Relaxed point defects in Si7Ge (I-43m)

Each is one defect in a periodic cell, named by the atoms that it adds and removes. Nearby atoms may have rearranged, and its site needn't be the most stable one. Unless it was free, the lattice is the bulk crystal's, which may come from another functional.

One interstitial Ge atom (Ge9Si56, charge +1, atomic moments summing to 0.3 μB), relaxed in r2SCAN+rVV10:
65
Lattice="0 0 -10.9182 0 10.9182 0 10.9182 0 0" pbc="T T T"
Si 5.438 5.483 -10.91
Si 2.754 8.16 -10.872
Si 4.096 4.109 -9.558
Si 6.819 6.836 -9.555
Ge 1.47 1.392 -9.52
Si 6.744 1.379 -9.538
Ge 9.512 1.395 -9.544
Si 9.532 4.168 -9.535
Si 1.358 6.814 -9.536
Si 4.107 9.545 -9.533
Ge 9.524 9.478 -9.515
Si 5.399 2.727 -8.187
Si 2.721 5.451 -8.208
Si 8.176 5.504 -8.183
Si 5.474 8.201 -8.206
Si 0.04 2.831 -8.082
Si 0.034 8.151 -8.129
Si 2.776 10.86 -8.133
Si 8.062 10.885 -8.077
Si 4.095 1.358 -6.803
Ge 6.814 4.093 -6.819
Si 1.41 4.161 -6.755
Si 9.554 6.828 -6.806
Ge 4.077 6.852 -6.815
Si 1.361 9.559 -6.795
Si 9.533 1.377 -6.75
Si 6.764 9.496 -6.731
Si 2.719 2.708 -5.464
Si 8.199 8.194 -5.457
Si 5.439 0.004 -5.433
Si 8.179 2.73 -5.411
Si 5.446 5.472 -5.444
Si 10.9 5.481 -5.435
Si 2.696 8.22 -5.416
Si 10.909 10.908 -5.44
Si 1.357 1.379 -4.101
Si 6.819 1.36 -4.08
Ge 4.076 4.101 -4.064
Si 9.554 4.108 -4.088
Si 1.345 6.841 -4.074
Ge 6.818 6.851 -4.065
Si 4.084 9.574 -4.079
Si 9.54 9.553 -4.091
Si 2.754 0.043 -2.755
Si 0.034 2.786 -2.764
Si 8.133 10.871 -2.752
Si 5.472 2.709 -2.716
Si 2.695 5.499 -2.694
Si 8.2 5.459 -2.724
Si 5.407 8.219 -2.698
Si 10.868 8.169 -2.745
Si 4.105 1.382 -1.368
Ge 9.523 1.4 -1.438
Si 1.36 4.119 -1.354
Si 6.76 4.188 -1.423
Si 9.539 6.823 -1.362
Ge 1.436 9.501 -1.414
Si 6.791 9.556 -1.357
Si 4.083 6.837 -1.342
Si 2.774 2.781 -0.052
Si 8.053 2.848 -0.033
Si 10.909 5.475 -0.007
Si 8.134 8.164 -0.042
Si 0.054 10.875 -0.037
Si 5.428 10.912 -0.004

One interstitial Ge atom (Ge9Si56, charge -1, atomic moments summing to 0.3 μB), loosely relaxed in r2SCAN+rVV10:
65
Lattice="0 0 -10.9182 0 10.9182 0 10.9182 0 0" pbc="T T T"
Si 8.164 2.756 -10.907
Si 2.755 8.163 -10.907
Si 4.174 4.17 -9.685
Si 6.814 1.37 -9.568
Si 9.553 4.131 -9.592
Si 1.372 6.812 -9.568
Si 6.822 6.821 -9.564
Ge 9.447 9.444 -9.644
Si 4.132 9.55 -9.592
Ge 2.303 2.325 -8.85
Ge 0.51 0.493 -8.755
Si 5.419 2.726 -8.274
Si 2.727 5.413 -8.273
Si 8.211 5.482 -8.226
Si 5.484 8.209 -8.227
Si 10.917 8.15 -8.209
Si 8.152 10.913 -8.211
Si 10.811 2.834 -8.108
Si 2.832 10.805 -8.105
Ge 6.831 4.07 -6.858
Ge 4.072 6.827 -6.859
Si 9.521 1.336 -6.814
Si 4.125 1.378 -6.826
Si 1.374 4.131 -6.82
Si 9.567 6.82 -6.827
Si 1.343 9.511 -6.806
Si 6.82 9.567 -6.828
Si 2.703 2.705 -5.499
Si 5.454 5.452 -5.495
Si 8.214 8.214 -5.503
Si 5.474 10.907 -5.455
Si 10.91 10.905 -5.466
Si 8.166 2.68 -5.44
Si 10.905 5.477 -5.449
Si 2.685 8.159 -5.435
Si 6.826 1.344 -4.08
Si 1.365 1.364 -4.123
Ge 4.087 4.086 -4.098
Si 9.554 4.083 -4.141
Si 1.347 6.824 -4.076
Ge 6.832 6.83 -4.117
Si 4.086 9.553 -4.142
Si 9.557 9.556 -4.104
Si 2.759 0.018 -2.792
Si 0.02 2.757 -2.792
Si 8.216 5.413 -2.76
Si 5.416 8.215 -2.76
Si 10.889 8.176 -2.752
Si 8.177 10.887 -2.752
Si 5.492 2.704 -2.73
Si 2.706 5.489 -2.728
Si 4.125 1.356 -1.411
Ge 9.554 1.402 -1.39
Si 1.358 4.122 -1.411
Si 6.841 4.102 -1.387
Si 4.103 6.841 -1.387
Si 9.548 6.796 -1.404
Si 6.798 9.546 -1.403
Ge 1.403 9.554 -1.391
Si 2.832 2.831 -0.175
Si 5.512 5.511 -0.065
Si 8.102 8.099 -0.094
Si 10.863 10.861 -0.056
Si 5.469 0.005 -0.031
Si 0.008 5.467 -0.031

One interstitial Si atom (Ge8Si57, charge -2), loosely relaxed in r2SCAN+rVV10:
65
Lattice="0 0 -10.9182 0 10.9182 0 10.9182 0 0" pbc="T T T"
Si 8.121 2.757 -10.901
Si 2.169 0.576 -10.418
Si 6.791 1.361 -9.554
Si 9.491 4.141 -9.563
Si 6.832 6.834 -9.574
Si 4.079 9.547 -9.595
Si 4.068 4.095 -9.539
Si 1.35 6.812 -9.547
Ge 9.56 9.574 -9.505
Ge 1.998 2.227 -8.506
Si 5.46 8.175 -8.255
Si 8.126 0.021 -8.159
Si 5.414 2.687 -8.209
Si 2.633 5.412 -8.193
Si 8.171 5.498 -8.21
Si 0.02 8.156 -8.15
Si 10.713 2.848 -8.082
Si 2.78 10.832 -8.101
Ge 4.059 6.828 -6.856
Si 4.126 1.333 -6.783
Si 9.505 1.362 -6.791
Ge 6.811 4.081 -6.83
Si 1.224 4.185 -6.752
Si 9.533 6.835 -6.814
Si 6.782 9.541 -6.845
Si 1.337 9.553 -6.784
Si 2.636 2.697 -5.555
Si 10.894 0.01 -5.458
Si 5.416 5.45 -5.467
Si 8.159 8.209 -5.508
Si 8.193 2.707 -5.426
Si 10.858 5.52 -5.403
Si 2.7 8.206 -5.433
Si 5.509 10.892 -5.439
Si 6.864 1.346 -4.085
Si 1.357 1.371 -4.111
Ge 4.046 4.048 -4.108
Si 9.537 4.107 -4.07
Si 1.365 6.819 -4.082
Ge 6.798 6.828 -4.089
Si 9.52 9.548 -4.122
Si 4.106 9.571 -4.094
Si 2.721 0.009 -2.762
Si 5.496 2.679 -2.774
Si 0.019 2.753 -2.755
Si 10.843 8.115 -2.808
Si 8.16 5.421 -2.698
Si 2.694 5.466 -2.701
Si 5.421 8.21 -2.697
Si 8.184 10.887 -2.726
Ge 1.298 9.468 -1.458
Si 4.128 1.356 -1.411
Si 1.332 4.116 -1.356
Si 6.772 4.085 -1.369
Si 9.524 6.806 -1.372
Si 6.819 9.557 -1.354
Ge 9.552 1.403 -1.344
Si 4.098 6.807 -1.35
Si 2.792 2.775 -0.096
Si 5.46 5.457 -0.003
Si 10.891 5.467 0.001
Si 2.711 8.141 -0.012
Si 8.181 8.185 -0.022
Si 0.013 10.897 -0.027
Si 5.447 10.913 -0.022

One interstitial Si atom (Ge8Si57, charge +1, atomic moments summing to 0.3 μB), loosely relaxed in r2SCAN+rVV10:
65
Lattice="0 0 -10.9182 0 10.9182 0 10.9182 0 0" pbc="T T T"
Si 2.759 8.151 -10.882
Si 4.106 4.106 -9.569
Si 6.834 6.828 -9.562
Si 9.517 1.346 -9.535
Ge 1.485 1.388 -9.534
Si 6.766 1.365 -9.549
Si 9.539 4.135 -9.546
Si 1.363 6.801 -9.546
Si 4.117 9.534 -9.545
Ge 9.536 9.483 -9.523
Si 5.409 2.715 -8.203
Si 2.723 5.437 -8.217
Si 8.192 5.49 -8.198
Si 5.487 8.192 -8.214
Si 0.028 2.787 -8.129
Si 0.043 8.141 -8.138
Si 2.79 10.853 -8.147
Si 8.077 10.895 -8.102
Si 4.106 1.348 -6.813
Si 9.537 1.373 -6.779
Si 1.399 4.131 -6.785
Ge 6.822 4.084 -6.833
Ge 4.084 6.84 -6.828
Si 9.565 6.814 -6.816
Si 1.372 9.552 -6.808
Si 6.78 9.495 -6.744
Si 2.724 2.699 -5.48
Si 5.452 5.46 -5.457
Si 8.209 8.182 -5.466
Si 10.914 10.904 -5.46
Si 8.189 2.719 -5.424
Si 10.913 5.467 -5.448
Si 2.707 8.21 -5.427
Si 5.452 10.915 -5.439
Si 1.364 1.369 -4.116
Si 6.832 1.354 -4.086
Ge 4.086 4.088 -4.076
Si 9.564 4.101 -4.101
Si 1.356 6.831 -4.086
Ge 6.825 6.835 -4.078
Si 9.552 9.546 -4.105
Si 4.094 9.563 -4.089
Si 2.759 0.034 -2.764
Si 0.042 2.777 -2.776
Si 10.883 8.163 -2.755
Si 8.148 10.866 -2.76
Si 5.49 2.704 -2.722
Si 8.208 5.448 -2.73
Si 2.707 5.489 -2.707
Si 5.421 8.206 -2.709
Si 4.12 1.372 -1.385
Ge 9.536 1.392 -1.435
Si 1.373 4.109 -1.367
Si 6.786 4.167 -1.414
Si 4.094 6.826 -1.353
Si 9.553 6.813 -1.37
Ge 1.431 9.508 -1.408
Si 6.802 9.55 -1.369
Si 2.794 2.771 -0.069
Si 8.147 8.158 -0.051
Si 8.091 2.802 -0.018
Si 5.454 5.476 -0.002
Si 10.915 5.457 -0.013
Si 0.049 10.902 -0.02
Si 5.439 10.903 -0.014

One interstitial Si atom (Ge8Si57, charge -1, atomic moments summing to 0.3 μB), loosely relaxed in r2SCAN+rVV10:
65
Lattice="0 0 -10.9182 0 10.9182 0 10.9182 0 0" pbc="T T T"
Si 8.132 2.753 -10.898
Si 10.888 5.465 -10.911
Si 2.185 0.541 -10.395
Si 6.794 1.363 -9.554
Si 9.503 4.126 -9.559
Si 6.841 6.832 -9.571
Si 4.087 9.53 -9.598
Si 4.083 4.111 -9.543
Si 1.352 6.811 -9.548
Ge 9.552 9.568 -9.513
Ge 2.054 2.282 -8.595
Si 8.13 0.02 -8.161
Si 5.416 2.699 -8.212
Si 2.646 5.415 -8.192
Si 8.185 5.493 -8.209
Si 0.012 8.159 -8.158
Si 5.469 8.173 -8.246
Si 10.738 2.837 -8.079
Si 2.796 10.812 -8.108
Ge 4.064 6.828 -6.852
Si 4.093 1.365 -6.795
Si 9.503 1.36 -6.792
Ge 6.814 4.086 -6.83
Si 9.53 6.84 -6.812
Si 1.326 9.551 -6.788
Si 6.778 9.551 -6.839
Si 1.238 4.173 -6.744
Si 10.887 0.007 -5.452
Si 2.648 2.721 -5.505
Si 5.42 5.452 -5.462
Si 8.158 8.215 -5.501
Si 8.186 2.708 -5.425
Si 10.856 5.514 -5.402
Si 2.697 8.207 -5.438
Si 5.476 10.906 -5.442
Si 6.848 1.345 -4.083
Si 1.352 1.368 -4.105
Ge 4.059 4.064 -4.086
Si 9.53 4.103 -4.076
Si 1.356 6.825 -4.089
Ge 6.802 6.829 -4.087
Si 9.517 9.546 -4.119
Si 4.097 9.564 -4.101
Si 5.478 2.675 -2.75
Si 0.012 2.755 -2.756
Si 10.829 8.107 -2.807
Si 2.713 10.91 -2.77
Si 8.158 5.415 -2.7
Si 2.693 5.478 -2.704
Si 5.419 8.213 -2.703
Si 8.18 10.886 -2.729
Ge 1.287 9.455 -1.465
Si 4.101 1.326 -1.395
Si 1.325 4.123 -1.362
Si 6.777 4.078 -1.362
Si 4.096 6.814 -1.352
Si 9.515 6.797 -1.368
Si 6.819 9.554 -1.359
Ge 9.553 1.397 -1.348
Si 2.798 2.797 -0.106
Si 5.465 5.469 -0.007
Si 2.708 8.144 -0.012
Si 8.179 8.185 -0.024
Si 0.013 10.888 -0.027
Si 5.452 10.906 -0.013

One interstitial Si atom (Ge16Si113, charge +2), relaxed in r2SCAN+rVV10:
129
Lattice="-10.9182 -10.9182 0 -10.9182 0 -10.9182 0 -10.9182 -10.9182" pbc="T T T"
Ge -20.374 -20.455 -20.455
Si -17.725 -17.736 -20.48
Si -15.015 -15.026 -20.479
Ge -12.295 -12.378 -20.458
Si -21.82 -19.037 -19.04
Si -13.72 -10.936 -19.03
Ge -15 -17.755 -17.757
Si -17.725 -20.479 -17.738
Si -20.423 -17.689 -17.696
Ge -17.752 -15.006 -17.746
Si -12.273 -15.024 -17.74
Si -15.068 -12.339 -17.691
Si -9.54 -12.291 -17.715
Si -12.283 -9.546 -17.677
Si -16.371 -16.38 -16.38
Si -13.611 -13.64 -16.39
Si -10.901 -10.931 -16.357
Si -8.197 -8.222 -16.394
Si -8.2 -13.632 -16.338
Si -13.642 -8.189 -16.326
Si -15.012 -20.477 -15.027
Ge -17.753 -17.746 -15.008
Si -12.274 -17.741 -15.024
Si -20.472 -15.015 -15.019
Ge -15.007 -15.001 -15.004
Si -9.562 -15.011 -15.011
Si -17.741 -12.28 -15.015
Si -12.282 -12.284 -15.016
Si -6.824 -12.271 -15.008
Si -15.01 -9.57 -15.004
Si -9.549 -9.55 -15.014
Si -12.262 -6.824 -15.003
Si -10.937 -13.668 -13.665
Si -13.664 -10.944 -13.662
Si -8.167 -10.896 -13.663
Si -10.889 -8.17 -13.66
Si -13.61 -16.39 -13.64
Si -8.201 -16.34 -13.629
Si -16.399 -13.621 -13.622
Si -5.491 -13.629 -13.627
Si -16.344 -8.203 -13.626
Si -5.443 -8.22 -13.643
Si -13.629 -5.489 -13.624
Si -8.211 -5.433 -13.624
Ge -12.294 -20.46 -12.376
Ge -20.399 -12.356 -12.361
Si -15.06 -17.692 -12.339
Si -9.542 -17.715 -12.29
Si -17.741 -15.01 -12.282
Si -12.283 -15.016 -12.285
Si -6.825 -15.007 -12.27
Si -15.021 -12.281 -12.283
Ge -9.543 -12.292 -12.29
Si -4.117 -12.287 -12.287
Si -17.715 -9.557 -12.289
Ge -12.29 -9.545 -12.291
Si -6.818 -9.546 -12.288
Si -15.004 -6.829 -12.269
Si -9.55 -6.812 -12.285
Si -12.274 -4.119 -12.287
Si -21.776 -10.969 -10.971
Si -13.718 -19.029 -10.942
Si -10.9 -16.357 -10.927
Si -13.665 -13.663 -10.944
Si -8.166 -13.667 -10.891
Si -16.37 -10.916 -10.914
Si -10.915 -10.917 -10.914
Si -5.48 -10.932 -10.928
Si -13.664 -8.169 -10.888
Si -8.171 -8.168 -10.943
Si -10.916 -5.466 -10.914
Si -5.467 -5.446 -10.907
Si -8.149 -2.765 -10.872
Si -12.283 -17.677 -9.551
Si -15.011 -15.005 -9.571
Si -17.714 -12.289 -9.557
Si -15.016 -9.553 -9.556
Si -4.157 -9.55 -9.553
Si -1.366 -9.577 -9.557
Si -12.282 -6.817 -9.554
Si -6.827 -6.821 -9.574
Si -9.546 -4.118 -9.559
Si -9.548 -15.014 -9.55
Ge -12.291 -12.291 -9.545
Si -6.819 -12.288 -9.548
Ge -9.542 -9.541 -9.542
Si -8.195 -16.392 -8.218
Si -13.642 -16.332 -8.186
Si -10.887 -13.662 -8.168
Si -16.344 -13.63 -8.198
Si -5.445 -13.644 -8.215
Si -13.665 -10.888 -8.168
Si -8.169 -10.945 -8.167
Si -16.396 -8.212 -8.212
Si -10.945 -8.167 -8.166
Si -5.501 -8.19 -8.187
Si -8.205 -5.489 -8.2
Si -13.623 -5.438 -8.209
Si -10.858 -2.777 -8.135
Si -8.135 -0.054 -8.136
Si -12.261 -15.002 -6.824
Si -15.004 -12.268 -6.83
Si -9.55 -12.283 -6.815
Si -12.282 -9.551 -6.819
Si -6.829 -9.573 -6.823
Si -9.566 -6.827 -6.826
Ge -4.089 -6.826 -6.825
Ge -6.832 -4.086 -6.833
Si -13.63 -13.628 -5.486
Si -10.917 -10.915 -5.466
Si -8.206 -8.204 -5.486
Si -10.908 -5.459 -5.455
Si -5.455 -0.011 -5.456
Si -8.21 -13.623 -5.435
Si -5.467 -10.91 -5.445
Si -13.622 -8.211 -5.437
Si -5.461 -5.452 -5.448
Si -0.008 -5.449 -5.448
Si -12.274 -12.285 -4.121
Si -9.549 -9.559 -4.119
Ge -6.833 -6.835 -4.084
Ge -4.08 -4.081 -4.08
Si -8.149 -10.876 -2.765
Si -10.861 -8.14 -2.774
Si -0.039 -2.768 -2.769
Si -2.775 -0.054 -2.777
Si -8.135 -8.138 -0.051
Si -2.778 -2.78 -0.052
Si -5.455 -5.458 -0.008

One interstitial Ge atom (Ge17Si112, charge +2), relaxed in r2SCAN+rVV10:
129
Lattice="-10.9182 -10.9182 0 -10.9182 0 -10.9182 0 -10.9182 -10.9182" pbc="T T T"
Ge -20.359 -20.46 -20.459
Si -17.724 -17.735 -20.483
Si -15.015 -15.026 -20.48
Ge -12.292 -12.387 -20.461
Si -21.796 -19.015 -19.015
Si -13.733 -10.952 -19.017
Ge -14.999 -17.756 -17.758
Si -17.724 -20.478 -17.738
Si -20.41 -17.674 -17.685
Ge -17.751 -15.005 -17.748
Si -12.273 -15.025 -17.741
Si -15.073 -12.341 -17.687
Si -9.542 -12.292 -17.717
Si -12.284 -9.547 -17.662
Si -16.369 -16.38 -16.382
Si -13.611 -13.639 -16.391
Si -10.898 -10.933 -16.354
Si -8.195 -8.223 -16.392
Si -8.201 -13.632 -16.339
Si -13.644 -8.187 -16.323
Si -15.013 -20.476 -15.028
Ge -17.755 -17.744 -15.01
Si -12.274 -17.741 -15.026
Si -20.472 -15.014 -15.021
Ge -15.007 -14.998 -15.007
Si -9.562 -15.012 -15.012
Si -17.739 -12.278 -15.018
Si -12.282 -12.284 -15.016
Si -6.824 -12.271 -15.009
Si -15.011 -9.569 -15.004
Si -9.549 -9.55 -15.013
Si -12.263 -6.823 -15.002
Si -10.937 -13.667 -13.666
Si -13.664 -10.944 -13.663
Si -8.167 -10.896 -13.663
Si -10.89 -8.17 -13.661
Si -13.609 -16.385 -13.646
Si -8.202 -16.341 -13.629
Si -16.399 -13.618 -13.623
Si -5.491 -13.628 -13.626
Si -16.343 -8.201 -13.626
Si -5.448 -8.22 -13.647
Si -13.628 -5.488 -13.624
Si -8.213 -5.433 -13.624
Ge -12.292 -20.463 -12.39
Si -15.075 -17.675 -12.355
Ge -20.383 -12.37 -12.378
Si -9.544 -17.717 -12.29
Si -17.742 -15.009 -12.285
Si -12.283 -15.014 -12.286
Si -6.825 -15.008 -12.272
Si -15.02 -12.28 -12.283
Ge -9.544 -12.292 -12.292
Si -4.117 -12.286 -12.286
Si -17.713 -9.556 -12.29
Ge -12.291 -9.544 -12.292
Si -6.819 -9.546 -12.288
Si -15.004 -6.828 -12.269
Si -9.551 -6.813 -12.286
Si -12.274 -4.119 -12.288
Si -13.747 -19.004 -10.967
Si -21.751 -10.999 -10.996
Si -10.898 -16.354 -10.93
Si -13.665 -13.663 -10.944
Si -8.166 -13.666 -10.893
Si -16.37 -10.915 -10.915
Si -10.915 -10.916 -10.916
Si -5.484 -10.933 -10.929
Si -13.664 -8.168 -10.889
Si -8.171 -8.168 -10.944
Si -10.917 -5.466 -10.915
Si -5.471 -5.441 -10.907
Si -8.146 -2.768 -10.872
Si -12.286 -17.659 -9.55
Si -15.013 -15.003 -9.571
Si -9.547 -15.011 -9.551
Si -17.713 -12.289 -9.558
Si -15.016 -9.553 -9.557
Si -4.172 -9.549 -9.553
Ge -1.354 -9.548 -9.57
Si -12.282 -6.817 -9.555
Si -6.83 -6.82 -9.574
Si -9.546 -4.118 -9.56
Ge -12.291 -12.29 -9.546
Si -6.821 -12.288 -9.548
Ge -9.543 -9.541 -9.543
Si -8.191 -16.388 -8.221
Si -13.647 -16.327 -8.182
Si -10.888 -13.662 -8.169
Si -16.346 -13.63 -8.198
Si -5.445 -13.645 -8.216
Si -13.665 -10.887 -8.169
Si -8.17 -10.944 -8.168
Si -16.396 -8.212 -8.214
Si -10.945 -8.166 -8.168
Si -5.506 -8.187 -8.187
Si -8.206 -5.488 -8.202
Si -13.623 -5.439 -8.21
Si -10.859 -2.78 -8.137
Si -8.132 -0.057 -8.134
Si -12.263 -14.999 -6.824
Si -15.005 -12.267 -6.83
Si -9.551 -12.283 -6.817
Si -12.283 -9.55 -6.82
Si -6.831 -9.571 -6.824
Si -9.567 -6.826 -6.828
Ge -4.091 -6.828 -6.825
Ge -6.833 -4.087 -6.834
Si -13.632 -13.627 -5.486
Si -10.917 -10.914 -5.468
Si -8.207 -8.203 -5.488
Si -10.91 -5.458 -5.456
Si -5.455 -0.01 -5.455
Si -8.21 -13.621 -5.437
Si -5.467 -10.907 -5.446
Si -13.621 -8.211 -5.438
Si -5.462 -5.452 -5.448
Si -0.01 -5.446 -5.446
Si -12.275 -12.285 -4.123
Si -9.549 -9.558 -4.121
Ge -6.834 -6.835 -4.085
Ge -4.081 -4.081 -4.08
Si -8.144 -10.874 -2.771
Si -10.861 -8.14 -2.777
Si -0.039 -2.771 -2.773
Si -2.778 -0.056 -2.78
Si -8.133 -8.138 -0.053
Si -2.776 -2.781 -0.053
Si -5.455 -5.457 -0.009
